Relaxed structures: P-6m2 WC(10-10) on Pm-3m RuAl(110)

3 cells of WC(10-10) on 2 of RuAl(110), with [1-210] along [001]; the film is strained by +2.5% and −0.9% in the plane and −0.4% along its normal. The learned potential PET-MAD placed the film on the substrate, for up to three pairs of terminations. DFT then relaxed up to 6 Å on each side of the interface, with the rest of the substrate held and the rest of the film rigid, and the same atoms of each slab alone.

The interface (12 Al, 15 C, 12 Ru and 15 W atoms), relaxed in r2SCAN+rVV10:
54
Lattice="2.9786 0 0 0 8.4249 0 0 0 36" pbc="T T F"
Ru 0.003 2.103 6.511
Al 1.492 4.21 6.544
Ru 0.003 6.316 6.511
Al 1.492 8.422 6.544
Al 1.491 2.102 8.583
Ru 0.002 4.208 8.617
Al 1.491 6.315 8.583
Ru 0.002 8.421 8.617
Ru 0.001 2.105 10.686
Al 1.491 4.211 10.702
Ru 0.001 6.317 10.686
Al 1.491 8.423 10.702
Al 1.49 2.105 12.791
Ru 0.001 4.211 12.787
Al 1.49 6.316 12.791
Ru 0.001 8.423 12.817
Ru 0.001 2.108 14.909
Al 1.49 4.211 14.89
Ru 0.001 6.313 14.909
Al 1.49 8.423 14.916
Al 1.49 2.049 16.907
Al 1.49 6.373 16.907
Ru 0 4.211 17.106
Ru 0 8.423 17.107
C 2.978 1.405 18.719
C 2.978 7.016 18.719
C 2.978 4.211 19.042
W 1.488 8.423 19.522
W 1.488 2.817 19.578
W 1.488 5.604 19.578
C 1.489 1.389 21.216
C 1.489 7.032 21.216
C 1.489 4.211 21.293
W 2.978 2.8 22.073
W 2.978 5.621 22.073
W 2.978 8.423 22.064
C 0.001 1.402 23.746
C 0.001 4.21 23.746
C 0.001 7.018 23.746
W 1.487 0 24.574
W 1.487 2.808 24.574
W 1.487 5.616 24.574
C 1.485 1.403 26.248
C 1.485 4.211 26.248
C 1.485 7.019 26.248
W 2.974 0.001 27.094
W 2.974 2.809 27.094
W 2.974 5.617 27.094
C 2.968 1.402 28.802
C 2.968 4.21 28.802
C 2.968 7.019 28.802
W 1.478 2.807 29.506
W 1.478 5.615 29.506
W 1.478 8.424 29.506

The strained slab of P-6m2 WC(10-10) alone (15 C and 15 W atoms), relaxed in r2SCAN+rVV10:
30
Lattice="2.9786 0 0 0 8.4249 0 0 0 24" pbc="T T F"
C 2.976 1.401 6.724
C 2.976 4.21 6.724
C 2.976 7.018 6.724
W 1.486 2.806 7.314
W 1.486 5.614 7.314
W 1.486 8.422 7.314
C 1.486 1.401 9.022
C 1.486 4.21 9.022
C 1.486 7.018 9.022
W 2.976 2.806 9.834
W 2.976 5.614 9.834
W 2.976 8.422 9.834
C 2.977 1.401 11.509
C 2.977 4.209 11.509
C 2.977 7.017 11.509
W 1.485 2.807 12.338
W 1.485 5.615 12.338
W 1.485 8.423 12.338
C 1.483 1.402 14.011
C 1.483 4.21 14.011
C 1.483 7.018 14.011
W 2.972 0 14.857
W 2.972 2.808 14.857
W 2.972 5.616 14.857
C 2.966 1.401 16.565
C 2.966 4.21 16.565
C 2.966 7.018 16.565
W 1.476 2.806 17.269
W 1.476 5.614 17.269
W 1.476 8.423 17.269
